Relaxed structures: Sc4RuCo

One point defect at a time was put into Sc4RuCo: Co vacancy; Sc-on-Co antisite. The perfect cell has 24 atoms. Its lattice was held, and the atoms relaxed.

A neutral Co vacancy in Sc4RuCo (I422), 24-atom cell, relaxed in r2SCAN:
{"group": "I422", "cell": {"a": 8.925, "c": 11.55}, "sites": [["Co", "2b", 0, 0, 0.5], ["Co", "4d", 0, 0.5, 0.25], ["Ru", "4c", 0, 0.5, 0], ["Ru", "4e", 0, 0, 0.2471], ["Sc", "16k", 0.0685, 0.2575, 0.1311], ["Sc", "16k", 0.0754, 0.2488, 0.6232]]}

A neutral Co vacancy in Sc4RuCo (I422), 24-atom cell, relaxed in PBEsol:
{"group": "I422", "cell": {"a": 8.844, "c": 11.399}, "sites": [["Co", "2b", 0, 0, 0.5], ["Co", "4d", 0, 0.5, 0.25], ["Ru", "4c", 0, 0.5, 0], ["Ru", "4e", 0, 0, 0.2472], ["Sc", "16k", 0.0701, 0.2567, 0.1305], ["Sc", "16k", 0.0758, 0.2489, 0.6235]]}

A neutral Co vacancy in Sc4RuCo (I422), 24-atom cell, relaxed in r2SCAN+rVV10:
{"group": "I422", "cell": {"a": 8.899, "c": 11.504}, "sites": [["Co", "2b", 0, 0, 0.5], ["Co", "4d", 0, 0.5, 0.25], ["Ru", "4c", 0, 0.5, 0], ["Ru", "4e", 0, 0, 0.2469], ["Sc", "16k", 0.0691, 0.2571, 0.1308], ["Sc", "16k", 0.0757, 0.2489, 0.6233]]}

A neutral Sc-on-Co antisite in Sc4RuCo (I422), 24-atom cell, relaxed in r2SCAN:
{"group": "I422", "cell": {"a": 8.925, "c": 11.55}, "sites": [["Co", "2b", 0, 0, 0.5], ["Co", "4d", 0, 0.5, 0.25], ["Ru", "4c", 0, 0.5, 0], ["Ru", "4e", 0, 0, 0.2454], ["Sc", "2a", 0, 0, 0], ["Sc", "16k", 0.068, 0.2688, 0.1374], ["Sc", "16k", 0.0822, 0.2465, 0.62]]}

A neutral Sc-on-Co antisite in Sc4RuCo (I422), 24-atom cell, relaxed in PBEsol:
{"group": "I422", "cell": {"a": 8.844, "c": 11.399}, "sites": [["Co", "2b", 0, 0, 0.5], ["Co", "4d", 0, 0.5, 0.25], ["Ru", "4c", 0, 0.5, 0], ["Ru", "4e", 0, 0, 0.2458], ["Sc", "2a", 0, 0, 0], ["Sc", "16k", 0.0701, 0.2677, 0.1366], ["Sc", "16k", 0.0815, 0.2467, 0.6203]]}

A neutral Sc-on-Co antisite in Sc4RuCo (I422), 24-atom cell, relaxed in r2SCAN+rVV10:
{"group": "I422", "cell": {"a": 8.899, "c": 11.504}, "sites": [["Co", "2b", 0, 0, 0.5], ["Co", "4d", 0, 0.5, 0.25], ["Ru", "4c", 0, 0.5, 0], ["Ru", "4e", 0, 0, 0.2459], ["Sc", "2a", 0, 0, 0], ["Sc", "16k", 0.0686, 0.2684, 0.1373], ["Sc", "16k", 0.0826, 0.2467, 0.6201]]}
